Relaxed point defects in In3GaN4 (P63mc)

Each is one defect in a periodic cell, named by the atoms that it adds and removes. Nearby atoms may have rearranged, and its site needn't be the most stable one. Unless it was free, the lattice is the bulk crystal's, which may come from another functional.

One interstitial N atom (Ga12In36N49, charge -3), relaxed in r2SCAN:
97
Lattice="0 0 -11.1805 0 -11.9613 0 -10.3588 -5.9807 0" pbc="T T T"
In 0.001 -9.943 -11.135
In -8.612 -6.988 -11.136
In -1.747 -1.008 -11.137
N -6.901 -14.071 -10.589
N -8.734 -10.911 -10.589
N -5.082 -10.901 -10.59
N -3.457 -8.091 -10.589
N -5.275 -4.921 -10.589
N -1.623 -4.93 -10.588
N -1.84 -10.899 -10.475
N -8.517 -4.917 -10.475
N 0 -2.127 -10.478
N -3.464 -13.959 -10.306
N -6.895 -7.978 -10.306
N 0 -7.96 -10.306
In -6.873 -13.967 -8.423
Ga -3.423 -13.936 -8.36
In -8.653 -10.989 -8.423
In -5.189 -10.933 -8.424
Ga -6.935 -7.955 -8.36
In -3.484 -7.986 -8.423
Ga 0 -8.007 -8.361
In -5.168 -4.952 -8.424
In -1.703 -5.008 -8.422
In -1.776 -10.935 -8.278
In -8.581 -4.955 -8.279
In 0.001 -2.055 -8.282
N -8.722 -13.052 -7.765
N -5.054 -12.992 -7.764
N -6.939 -9.841 -7.764
N -1.636 -7.071 -7.764
N -5.303 -7.012 -7.764
N -3.417 -3.861 -7.764
N -10.358 -15.839 -7.69
N -8.538 -7.034 -7.687
N -1.819 -1.054 -7.688
N -10.357 -10.067 -7.604
N -3.536 -9.923 -7.603
N -6.82 -3.943 -7.602
Ga -10.357 -10.163 -5.654
Ga -3.622 -9.871 -5.653
Ga -6.736 -3.892 -5.652
In -8.637 -13.085 -5.586
In -5.068 -12.9 -5.585
In -7.012 -9.897 -5.585
In -1.721 -7.103 -5.585
In -5.291 -6.919 -5.586
In -3.345 -3.916 -5.585
In -10.358 -16.073 -5.449
In -8.745 -6.915 -5.446
In -1.612 -0.933 -5.446
N -8.266 -16.729 -5.077
N -2.092 -10.747 -5.079
N 0.001 -2.424 -5.072
N -6.8 -14.01 -4.981
N -8.731 -11.03 -4.98
N -5.187 -10.844 -4.979
N -3.559 -8.028 -4.981
N -1.626 -5.048 -4.979
N -5.171 -4.863 -4.979
N -3.394 -13.918 -4.733
N 0 -8.039 -4.733
N -6.964 -7.938 -4.732
N 0.001 -0.002 -4.052
In -8.701 -16.983 -2.899
In -1.656 -11.002 -2.901
In 0.001 -1.918 -2.898
In -6.922 -14.017 -2.816
Ga -3.461 -13.958 -2.783
In -8.674 -10.921 -2.816
In -5.119 -10.949 -2.815
Ga -6.897 -7.977 -2.782
In -3.436 -8.035 -2.816
Ga 0.001 -7.963 -2.783
In -5.237 -4.969 -2.815
In -1.683 -4.94 -2.816
N -8.729 -12.993 -2.184
N -5.102 -13.029 -2.184
N -6.884 -9.865 -2.184
N -5.255 -7.048 -2.183
N -1.628 -7.012 -2.185
N -3.472 -3.884 -2.185
N -10.357 -15.738 -2.068
N -8.452 -7.083 -2.068
N -1.905 -1.102 -2.069
N -3.4 -9.999 -1.968
N -10.357 -9.912 -1.968
N -6.955 -4.019 -1.967
In -8.67 -12.989 -0.027
In -5.135 -12.976 -0.027
Ga -3.428 -9.983 -0.025
In -6.913 -9.917 -0.027
In -5.223 -6.996 -0.026
In -1.689 -7.008 -0.027
Ga -6.928 -4.001 -0.024
Ga 0.001 -3.962 -0.025
In -3.444 -3.937 -0.027

One interstitial N atom (Ga12In36N49, charge +2, atomic moments summing to 0.7 μB), loosely relaxed in r2SCAN:
97
Lattice="0 0 -11.1805 0 -11.9613 0 -10.3588 -5.9807 0" pbc="T T T"
In -6.9 -9.936 -11.169
In -5.203 -6.997 -11.168
In -10.312 -15.901 -11.108
Ga -3.48 -9.952 -11.121
In -1.738 -1.066 -11.103
N -6.89 -14.083 -10.55
N -8.723 -10.917 -10.55
N -10.323 -8.121 -10.562
N -8.491 -4.939 -10.57
N -5.268 -4.926 -10.552
N -5.076 -10.916 -10.533
N -1.822 -10.911 -10.549
N -3.441 -8.085 -10.538
N -1.608 -4.93 -10.548
N -10.343 -13.932 -10.342
N -6.892 -7.981 -10.324
N -3.46 -2.015 -10.332
In -6.89 -13.998 -8.385
Ga -10.34 -13.917 -8.415
In -8.642 -10.966 -8.39
In -5.154 -10.965 -8.383
In -10.284 -8.046 -8.419
Ga -6.879 -7.985 -8.388
In -3.435 -7.989 -8.39
In -8.529 -5.009 -8.429
In -5.183 -4.969 -8.392
In -1.68 -4.97 -8.383
Ga -3.471 -2.02 -8.406
In -1.736 -10.956 -8.348
N -10.304 -15.823 -7.836
N -5.054 -13.028 -7.75
N -1.601 -7.046 -7.754
N -1.803 -1.099 -7.807
N -8.718 -13.032 -7.74
N -6.894 -9.854 -7.746
N -8.501 -7.051 -7.745
N -5.269 -7.04 -7.749
N -3.433 -3.872 -7.737
N -10.337 -9.985 -7.528
N -3.45 -9.962 -7.527
N -6.881 -3.994 -7.53
In -9.935 -15.74 -5.769
Ga -3.764 -9.766 -5.668
In -1.681 -1.491 -5.739
In -5.119 -12.972 -5.593
In -8.603 -12.944 -5.573
Ga -10.311 -10.059 -5.589
In -6.956 -9.921 -5.588
In -8.585 -7.006 -5.582
In -1.683 -7.012 -5.598
In -5.25 -6.947 -5.591
Ga -6.817 -3.977 -5.591
In -3.459 -4.021 -5.569
N -1.317 -11.218 -5.31
N -6.87 -14.078 -4.961
N -1.601 -4.947 -4.961
N -8.714 -10.931 -4.924
N -5.124 -10.898 -4.948
N -10.268 -8.198 -4.929
N -3.486 -8.027 -4.948
N -8.422 -4.945 -4.936
N -5.265 -4.923 -4.923
N -10.336 -13.967 -4.751
N -2.211 -10.721 -4.66
N -6.896 -7.978 -4.735
N -3.433 -2.014 -4.742
Ga -10.347 -13.966 -2.793
In -6.884 -13.996 -2.789
In -8.647 -10.962 -2.755
In -5.158 -10.947 -2.768
In -10.335 -8.03 -2.759
Ga -6.894 -7.979 -2.793
In -3.457 -7.998 -2.768
In -8.586 -4.974 -2.764
In -5.195 -4.973 -2.754
In -1.682 -4.979 -2.789
Ga -3.437 -2.002 -2.786
In -1.752 -10.965 -2.368
N -8.724 -13.042 -2.173
N -5.05 -13.021 -2.176
N -6.902 -9.846 -2.156
N -1.608 -7.058 -2.18
N -8.515 -7.046 -2.173
N -5.284 -7.044 -2.154
N -3.432 -3.871 -2.169
N -10.336 -15.83 -2.135
N -1.813 -1.095 -2.126
N -10.35 -9.99 -1.941
N -3.5 -9.94 -1.887
N -6.892 -3.987 -1.945
In -8.634 -12.981 -0.007
In -5.141 -12.982 -0.003
Ga -10.343 -9.997 -0.005
In -8.575 -7.01 -0.012
In -1.686 -6.994 -0.008
Ga -6.877 -3.986 -0.009
In -3.436 -3.97 -0.002

One interstitial N atom (Ga12In36N49, charge -2, atomic moments summing to 0.8 μB), loosely relaxed in r2SCAN:
97
Lattice="0 0 -11.1805 0 -11.9613 0 -10.3588 -5.9807 0" pbc="T T T"
In -1.74 -1.004 -11.173
In -10.355 -15.914 -11.132
In -8.606 -6.988 -11.141
N -6.899 -14.071 -10.574
N -8.734 -10.908 -10.581
N -5.078 -10.899 -10.581
N -3.455 -8.091 -10.577
N -5.275 -4.918 -10.573
N -1.621 -4.927 -10.583
N -1.837 -10.9 -10.502
N -8.514 -4.914 -10.49
N 0 -2.12 -10.506
N -3.449 -13.951 -10.329
N -10.357 -13.939 -10.304
N -6.896 -7.976 -10.31
In -6.887 -13.98 -8.406
In -8.659 -10.984 -8.415
In -5.185 -10.941 -8.415
Ga -6.93 -7.963 -8.367
In -3.481 -7.997 -8.41
Ga -0.003 -8 -8.361
In -5.184 -4.96 -8.406
In -1.707 -5.004 -8.417
Ga -3.432 -1.982 -8.382
In -1.78 -10.941 -8.316
In -8.591 -4.962 -8.303
In -0.005 -2.058 -8.32
N -8.728 -13.049 -7.757
N -5.061 -13.006 -7.769
N -6.936 -9.845 -7.763
N -1.637 -7.069 -7.76
N -5.302 -7.023 -7.758
N -3.43 -3.862 -7.769
N -0.007 -9.862 -7.705
N -8.543 -7.041 -7.709
N -1.824 -1.058 -7.721
N -3.522 -9.941 -7.584
N -0.005 -4.07 -7.593
N -6.85 -3.962 -7.566
In -8.65 -13.061 -5.581
In -5.095 -12.924 -5.593
In -7.001 -9.912 -5.588
Ga -3.611 -9.909 -5.637
In -1.724 -7.086 -5.585
In -5.274 -6.948 -5.582
Ga -0.018 -4.155 -5.645
Ga -6.765 -3.917 -5.622
In -3.375 -3.932 -5.592
In -0.017 -10.055 -5.488
In -8.716 -6.954 -5.495
In -1.656 -0.962 -5.51
N -2.065 -10.8 -5.056
N -0.02 -2.374 -5.063
N -6.831 -14.035 -4.971
N -8.748 -11.003 -4.974
N -5.183 -10.869 -4.974
N -3.54 -8.062 -4.973
N -1.638 -5.031 -4.974
N -5.199 -4.887 -4.969
N -8.323 -4.813 -5.041
N -6.957 -7.952 -4.734
N -0.006 -8.031 -4.73
N -3.413 -1.971 -4.749
N -10.298 -17.886 -4.098
In -1.664 -10.959 -2.877
In -10.331 -7.915 -2.89
In -8.66 -16.952 -2.836
In -6.909 -13.999 -2.803
Ga -10.354 -13.937 -2.78
Ga -3.449 -13.95 -2.801
In -8.666 -10.921 -2.807
In -5.121 -10.944 -2.807
Ga -6.892 -7.974 -2.784
In -3.435 -8.022 -2.806
In -5.218 -4.964 -2.802
In -1.678 -4.938 -2.808
N -8.725 -12.994 -2.179
N -5.081 -13.022 -2.181
N -6.883 -9.856 -2.177
N -5.257 -7.041 -2.177
N -1.621 -7.011 -2.177
N -3.458 -3.867 -2.182
N -10.348 -15.742 -2.073
N -1.866 -13.036 -2.131
N -8.454 -7.064 -2.086
N -3.406 -9.986 -1.964
N -10.35 -9.913 -1.965
N -6.928 -4.001 -1.957
In -8.665 -12.985 -0.017
In -5.137 -12.973 -0.019
Ga -3.434 -9.976 -0.021
Ga -10.356 -9.947 -0.023
In -6.91 -9.92 -0.017
In -5.217 -6.993 -0.015
In -1.689 -7.004 -0.016
Ga -6.915 -3.994 -0.014
In -3.444 -3.94 -0.02

One interstitial Ga atom (Ga13In36N48, charge +3), loosely relaxed in r2SCAN:
97
Lattice="0 0 -11.1805 0 -11.9613 0 -10.3588 -5.9807 0" pbc="T T T"
In -5.141 -12.986 -11.164
In -6.904 -9.929 -11.16
In -8.612 -12.958 -11.13
In -5.259 -6.96 -11.107
In -1.74 -1.094 -11.099
N -8.546 -16.89 -10.624
N -5.075 -10.911 -10.562
N -1.833 -10.93 -10.621
N -3.465 -8.096 -10.623
N -1.63 -4.933 -10.611
N -6.892 -14.088 -10.545
N -8.732 -10.902 -10.543
N -10.338 -8.133 -10.525
N -5.302 -4.905 -10.524
N -10.349 -13.955 -10.397
N -6.922 -7.978 -10.305
N -3.462 -2.013 -10.304
Ga -10.344 -13.954 -8.454
In -8.559 -4.995 -8.463
In -1.692 -4.926 -8.453
In -6.891 -14.005 -8.382
In -5.163 -10.966 -8.396
In -1.753 -10.96 -8.444
In -8.656 -10.947 -8.381
In -10.329 -8.011 -8.358
Ga -6.896 -7.987 -8.366
In -3.449 -8.02 -8.444
In -5.187 -4.964 -8.356
Ga -3.454 -1.993 -8.366
N -10.34 -15.841 -7.866
N -1.615 -7.029 -7.86
N -8.746 -13.038 -7.762
N -6.898 -9.858 -7.752
N -5.073 -13.023 -7.75
N -1.817 -13 -7.739
N -5.245 -7.06 -7.732
N -8.504 -7.035 -7.75
N -3.434 -3.863 -7.747
N -3.441 -9.976 -7.579
N -6.907 -4.004 -7.544
N 0 -4 -7.543
In -10.16 -15.99 -5.775
In -1.653 -6.813 -5.762
Ga -3.523 -10.024 -5.674
In -8.631 -12.974 -5.609
In -5.152 -12.988 -5.597
Ga -10.34 -9.946 -5.61
In -6.907 -9.946 -5.599
In -8.54 -7.014 -5.594
In -5.154 -6.999 -5.574
Ga -6.861 -4.008 -5.611
In -3.431 -3.91 -5.591
In -1.719 -1.001 -5.582
N -6.911 -14.096 -4.963
N -8.742 -10.921 -4.962
N -5.08 -10.918 -4.965
N -10.323 -8.076 -4.967
N -8.459 -4.951 -4.953
N -5.235 -4.929 -4.965
N -1.603 -4.869 -4.952
N -1.782 -10.754 -4.87
N -3.261 -8.166 -4.857
N -3.425 -13.907 -4.736
N -6.838 -7.99 -4.736
N -0.074 -8.027 -4.744
Ga -1.623 -8.966 -3.962
In -8.635 -16.931 -2.802
In -6.85 -13.996 -2.797
In -5.174 -10.964 -2.8
In -8.627 -10.913 -2.795
In -10.338 -8.076 -2.801
Ga -6.948 -7.968 -2.795
In -1.712 -4.985 -2.796
In -5.251 -4.939 -2.799
Ga -3.469 -2.049 -2.795
Ga -10.177 -13.833 -2.693
In -1.821 -11.205 -2.588
In -3.656 -7.945 -2.586
N -0.116 -9.798 -2.296
N -1.622 -7.128 -2.259
N -5.042 -13.024 -2.158
N -6.889 -9.824 -2.155
N -8.565 -7.04 -2.177
N -3.476 -3.909 -2.172
N -8.625 -12.967 -2.132
N -5.401 -6.975 -2.103
N -1.824 -1.231 -2.095
N -6.953 -15.941 -1.957
N -3.447 -9.978 -1.98
N 0.001 -4.045 -1.954
Ga -6.911 -15.945 -0.013
Ga -10.348 -9.987 -0.011
Ga -3.47 -9.988 -0.005
In -0.012 -9.932 -0.032
In -8.611 -7.019 -0.004
In -1.694 -6.999 -0.019
In -3.477 -3.958 0.001

One interstitial Ga atom (Ga13In36N48, charge +1), relaxed in r2SCAN:
97
Lattice="0 0 -11.1805 0 -11.9613 0 -10.3588 -5.9807 0" pbc="T T T"
Ga -3.465 -9.96 -11.168
Ga -6.892 -3.981 -11.17
Ga 0 -4.002 -11.169
In -10.357 -15.876 -11.129
In -8.569 -7.011 -11.129
In -1.789 -1.033 -11.128
N -8.522 -16.88 -10.575
N -1.836 -10.9 -10.578
N 0.001 -2.12 -10.579
N -6.918 -14.077 -10.546
N -8.733 -10.891 -10.546
N -5.067 -10.912 -10.546
N -3.44 -8.097 -10.546
N -5.289 -4.932 -10.546
N -1.625 -4.911 -10.546
N -3.496 -13.977 -10.337
N -6.865 -7.996 -10.334
N 0 -7.927 -10.336
In -6.922 -13.987 -8.381
In -5.141 -10.958 -8.382
In -8.654 -10.931 -8.381
In -1.763 -10.939 -8.423
In -10.356 -8.021 -8.423
Ga -6.855 -8.003 -8.415
In -3.437 -8.01 -8.382
Ga 0.001 -7.914 -8.415
In -8.59 -4.96 -8.42
In -5.214 -4.983 -8.382
In -1.703 -4.953 -8.381
Ga -3.503 -2.022 -8.417
N -10.356 -15.799 -7.854
N -8.502 -7.052 -7.857
N -1.853 -1.07 -7.86
N -8.739 -13 -7.746
N -5.086 -13.026 -7.747
N -6.89 -9.851 -7.745
N -5.271 -7.05 -7.746
N -1.62 -7.022 -7.746
N -3.466 -3.872 -7.745
N -3.437 -9.977 -7.538
N -6.915 -3.995 -7.541
N 0.001 -3.969 -7.538
In -8.418 -7.102 -5.752
In -1.939 -1.123 -5.755
In -10.353 -15.707 -5.747
In -5.2 -13.002 -5.585
In -8.659 -12.922 -5.582
In -6.857 -9.965 -5.583
Ga -3.422 -9.987 -5.604
In -5.16 -7.025 -5.584
In -1.698 -6.942 -5.583
Ga -6.931 -4.005 -5.606
In -3.5 -3.986 -5.583
Ga 0 -3.957 -5.604
N -6.95 -14.106 -4.961
N -1.719 -10.972 -4.984
N -8.736 -10.852 -4.962
N -5.024 -10.932 -4.958
N -3.406 -8.126 -4.959
N -8.631 -4.989 -4.987
N -5.332 -4.955 -4.96
N -1.622 -4.873 -4.961
N 0 -1.99 -4.995
N -6.844 -8.012 -4.728
N 0.001 -7.906 -4.727
N -3.515 -2.03 -4.731
Ga -0.005 -0.007 -4.269
In -6.924 -13.985 -2.795
In -5.145 -10.964 -2.792
In -8.652 -10.934 -2.794
Ga -6.873 -7.994 -2.777
In -3.436 -8.003 -2.792
Ga 0.001 -7.936 -2.776
In -5.215 -4.985 -2.793
In -1.707 -4.954 -2.793
Ga -3.485 -2.013 -2.779
In -1.771 -10.937 -2.629
In -8.586 -4.957 -2.64
In 0 -2.039 -2.629
N -8.732 -12.995 -2.171
N -5.097 -13.027 -2.173
N -6.888 -9.863 -2.172
N -5.263 -7.047 -2.17
N -1.626 -7.015 -2.171
N -3.471 -3.882 -2.175
N -10.357 -15.751 -2.108
N -1.901 -13.054 -2.108
N -8.458 -7.072 -2.109
N -3.478 -9.952 -1.934
N -6.881 -3.973 -1.936
N 0.001 -4.01 -1.934
In -8.659 -12.958 -0.005
In -5.166 -12.978 -0.007
In -6.894 -9.942 -0.004
In -5.192 -6.999 -0.003
In -1.699 -6.979 -0.005
In -3.462 -3.964 -0.007

One interstitial Ga atom (Ga13In36N48, charge +2, atomic moments summing to 0.8 μB), loosely relaxed in r2SCAN:
97
Lattice="0 0 -11.1805 0 -11.9613 0 -10.3588 -5.9807 0" pbc="T T T"
In -8.653 -12.958 -11.177
In -5.169 -12.977 -11.178
Ga -10.358 -9.993 -11.163
Ga -3.472 -9.957 -11.163
In -6.894 -9.947 -11.177
In -5.19 -6.997 -11.177
In -1.705 -6.977 -11.177
Ga -6.885 -3.977 -11.163
In -3.463 -3.967 -11.178
In -10.357 -15.878 -11.142
In -8.574 -7.011 -11.144
In -1.784 -1.031 -11.142
N -1.834 -10.901 -10.595
N -8.523 -4.92 -10.594
N 0.001 -2.12 -10.595
N -6.917 -14.077 -10.537
N -8.731 -10.894 -10.535
N -5.068 -10.912 -10.536
N -3.442 -8.096 -10.537
N -5.289 -4.932 -10.537
N -1.626 -4.913 -10.535
N -3.487 -13.973 -10.348
N -6.872 -7.992 -10.347
N 0 -7.933 -10.347
In -6.924 -13.99 -8.374
In -5.14 -10.964 -8.373
In -8.65 -10.931 -8.372
In -1.762 -10.942 -8.442
In -10.357 -8.019 -8.441
Ga -6.852 -8.003 -8.426
In -3.433 -8.009 -8.374
Ga 0.001 -7.912 -8.425
In -8.594 -4.961 -8.44
In -5.216 -4.983 -8.374
In -1.706 -4.95 -8.372
Ga -3.506 -2.023 -8.427
N -10.358 -15.801 -7.869
N -8.505 -7.051 -7.87
N -1.852 -1.07 -7.873
N -8.74 -13.001 -7.743
N -5.087 -13.033 -7.744
N -6.886 -9.85 -7.743
N -5.27 -7.052 -7.743
N -1.616 -7.021 -7.744
N -3.47 -3.869 -7.743
N -3.425 -9.985 -7.526
N -10.357 -9.937 -7.525
N -6.931 -4.004 -7.527
In -10.357 -15.676 -5.775
In -8.396 -7.114 -5.776
In -1.962 -1.135 -5.779
In -5.207 -13.008 -5.584
In -8.66 -12.91 -5.583
In -6.847 -9.968 -5.583
Ga -3.422 -9.986 -5.596
Ga -10.358 -9.936 -5.594
In -5.15 -7.027 -5.584
In -1.698 -6.93 -5.584
Ga -6.935 -4.005 -5.596
In -3.509 -3.988 -5.583
N -6.962 -14.108 -4.953
N -1.675 -10.996 -4.968
N -5.016 -10.939 -4.951
N -8.734 -10.839 -4.952
N -3.396 -8.128 -4.953
N -8.681 -5.013 -4.968
N -5.341 -4.958 -4.952
N -1.623 -4.859 -4.952
N 0 -1.938 -4.973
N -6.838 -8.013 -4.732
N 0 -7.896 -4.731
N -3.52 -2.033 -4.732
Ga -0.002 -0.002 -4.326
In -6.914 -13.977 -2.784
In -5.157 -10.962 -2.783
In -8.645 -10.946 -2.783
Ga -6.88 -7.988 -2.783
In -3.444 -7.995 -2.784
Ga 0.001 -7.944 -2.782
In -5.201 -4.981 -2.784
In -1.712 -4.966 -2.783
Ga -3.478 -2.007 -2.784
In -1.791 -10.927 -2.619
In -8.567 -4.946 -2.623
In 0 -2.068 -2.621
N -8.732 -13.008 -2.165
N -5.085 -13.023 -2.166
N -6.896 -9.854 -2.166
N -5.272 -7.042 -2.165
N -1.625 -7.028 -2.165
N -3.461 -3.875 -2.167
N -10.358 -15.78 -2.136
N -8.487 -7.062 -2.138
N -1.872 -1.081 -2.137
N -10.358 -10.013 -1.931
N -3.492 -9.946 -1.931
N -6.866 -3.966 -1.932

One interstitial In atom (Ga12In37N48, charge +3), loosely relaxed in r2SCAN:
97
Lattice="0 0 -11.1805 0 -11.9613 0 -10.3588 -5.9807 0" pbc="T T T"
In -5.131 -12.984 -11.175
In -6.891 -9.929 -11.175
In -8.605 -12.954 -11.119
In -5.273 -6.945 -11.064
In -1.735 -1.127 -11.056
N -1.821 -10.942 -10.652
N -5.045 -10.899 -10.599
N -3.467 -8.09 -10.635
N -8.525 -4.935 -10.603
N -1.619 -4.937 -10.606
N -6.882 -14.08 -10.546
N -8.713 -10.899 -10.544
N -10.323 -8.148 -10.518
N -5.297 -4.889 -10.522
N -10.344 -13.952 -10.392
N -6.933 -7.987 -10.309
N -3.473 -2.029 -10.304
In -1.75 -10.964 -8.451
Ga -10.34 -13.952 -8.448
In -6.886 -14.001 -8.384
In -5.152 -10.961 -8.421
In -8.646 -10.945 -8.383
In -10.326 -8.023 -8.353
Ga -6.904 -7.987 -8.374
In -3.45 -8.016 -8.445
In -8.557 -4.994 -8.442
In -5.19 -4.95 -8.358
In -1.686 -4.935 -8.445
Ga -3.456 -2.001 -8.369
N -10.342 -15.841 -7.864
N -1.615 -7.036 -7.855
N -8.738 -13.035 -7.776
N -5.066 -13.016 -7.759
N -6.885 -9.857 -7.762
N -5.257 -7.05 -7.765
N -1.817 -1.049 -7.762
N -8.507 -7.039 -7.747
N -3.429 -3.868 -7.747
N -3.436 -9.974 -7.594
N -10.351 -9.99 -7.542
N -6.906 -3.995 -7.542
In -10.208 -15.979 -5.756
Ga -3.527 -10.027 -5.689
In -1.668 -6.846 -5.749
In -8.627 -12.968 -5.624
In -5.147 -12.99 -5.605
Ga -10.34 -9.962 -5.611
In -6.904 -9.938 -5.607
In -8.572 -7.009 -5.593
In -5.2 -6.987 -5.607
Ga -6.879 -3.994 -5.611
In -3.438 -3.932 -5.593
In -1.734 -1.019 -5.598
N -6.906 -14.086 -4.966
N -8.732 -10.916 -4.967
N -5.083 -10.92 -4.98
N -10.341 -8.093 -4.972
N -8.479 -4.942 -4.962
N -5.26 -4.925 -4.971
N -1.604 -4.886 -4.959
N -1.796 -10.849 -4.904
N -3.381 -8.107 -4.901
N -3.434 -13.934 -4.741
N -6.871 -7.982 -4.74
N -0.025 -7.999 -4.746
In -1.73 -8.993 -3.727
In -6.829 -13.975 -2.806
In -8.597 -10.905 -2.806
In -5.128 -10.946 -2.821
In -10.335 -8.113 -2.813
Ga -6.987 -7.965 -2.804
In -8.614 -4.972 -2.808
In -1.699 -4.988 -2.805
In -5.274 -4.907 -2.811
Ga -3.477 -2.076 -2.805
Ga -10.101 -13.813 -2.716
In -3.787 -7.828 -2.576
In -1.747 -11.331 -2.517
N -5.018 -13.006 -2.166
N -6.855 -9.818 -2.167
N -0.064 -9.821 -2.239
N -1.628 -7.126 -2.249
N -8.595 -7.04 -2.178
N -3.477 -3.933 -2.176
N -8.584 -12.943 -2.115
N -3.361 -9.922 -2.055
N -5.509 -6.915 -2.055
N -1.827 -1.332 -2.052
N -6.958 -15.912 -1.954
N -10.339 -10.051 -1.953
In -10.339 -15.916 -0.007
Ga -6.906 -15.937 -0.01
Ga -10.334 -9.999 -0.009
Ga -3.441 -9.969 -0.041
In -8.615 -7.017 -0.005
In -1.687 -7.001 -0.021
In -3.465 -3.97 -0.004

N in place of one Ga atom (Ga11In36N49, charge +2), loosely relaxed in r2SCAN:
96
Lattice="0 0 -11.1805 0 -11.9613 0 -10.3588 -5.9807 0" pbc="T T T"
In -5.147 -12.989 -11.178
In -0.024 -10.007 -11.176
In -6.909 -9.932 -11.179
In -1.766 -6.989 -11.178
In -8.64 -12.967 -10.981
N -8.543 -16.874 -10.562
N -1.859 -10.93 -10.573
N -3.48 -8.117 -10.568
N -1.614 -4.953 -10.563
N -5.287 -4.926 -10.565
N -0.001 -2.127 -10.566
N -6.904 -14.11 -10.525
N -8.757 -10.893 -10.525
N -5.09 -10.918 -10.539
N -6.912 -7.964 -10.341
N -3.444 -2.013 -10.341
N -0.242 -8.123 -9.905
N -0.561 -8.303 -8.593
In -8.569 -16.838 -8.426
In -5.197 -10.981 -8.363
In -1.879 -11.026 -8.439
In -3.576 -8.089 -8.434
In -10.322 -8.019 -8.4
Ga -6.9 -7.917 -8.399
In -1.594 -4.995 -8.428
In -5.191 -4.938 -8.401
Ga -3.397 -2.024 -8.399
In -6.83 -13.953 -8.345
In -8.584 -10.908 -8.345
N -0.187 -9.47 -7.951
N -1.367 -7.387 -7.949
N -8.522 -12.902 -7.766
N -8.541 -6.955 -7.78
N -5.26 -6.993 -7.758
N -3.379 -3.928 -7.78
N -1.776 -1.07 -7.758
N -4.97 -13.04 -7.728
N -6.862 -9.754 -7.729
N -6.895 -15.932 -7.53
N -10.33 -9.979 -7.53
N -3.467 -9.986 -7.548
In -8.593 -12.941 -5.658
Ga -6.898 -15.927 -5.581
In -5.139 -12.991 -5.558
Ga -10.329 -9.982 -5.583
Ga -3.459 -9.98 -5.602
In -6.906 -9.923 -5.559
In -0.013 -9.848 -5.594
In -1.624 -7.056 -5.593
In -8.603 -6.986 -5.602
In -5.201 -6.979 -5.583
In -3.44 -3.964 -5.602
In -1.734 -1.024 -5.582
N -8.568 -16.853 -5.026
N -5.064 -10.903 -4.962
N -1.803 -10.884 -5.011
N -10.345 -8.108 -4.974
N -3.417 -8.09 -5.015
N -1.609 -4.98 -5.028
N -5.281 -4.913 -4.973
N -6.894 -14.078 -4.91
N -8.725 -10.899 -4.91
N -6.901 -7.948 -4.752
N -3.425 -2.009 -4.752
N -10.282 -13.915 -4.714
In -8.615 -16.922 -2.822
Ga -10.339 -13.948 -2.761
In -5.162 -10.961 -2.792
In -1.756 -10.951 -2.815
In -10.346 -8.025 -2.807
Ga -6.909 -7.971 -2.81
In -3.451 -8.019 -2.818
In -5.209 -4.958 -2.807
In -1.693 -4.989 -2.823
Ga -3.45 -2.004 -2.809
In -6.931 -13.987 -2.744
In -8.664 -10.981 -2.744
N -5.071 -13.033 -2.161
N -6.908 -9.844 -2.162
N -8.529 -7.028 -2.183
N -5.273 -7.042 -2.197
N -3.438 -3.881 -2.183
N -1.822 -1.058 -2.198
N -0.01 -9.838 -2.138
N -1.616 -7.062 -2.141
N -8.769 -13.045 -2.001
N -3.453 -9.976 -1.969
N -6.918 -4.009 -1.957
N -0.016 -4 -1.958
Ga -3.483 -9.993 -0.031
In -8.61 -7.001 -0.016
In -5.235 -6.986 -0.038
Ga -6.903 -3.996 -0.021
In -3.453 -3.964 -0.016
Ga 0.001 -3.991 -0.022
In -1.757 -1.053 -0.039
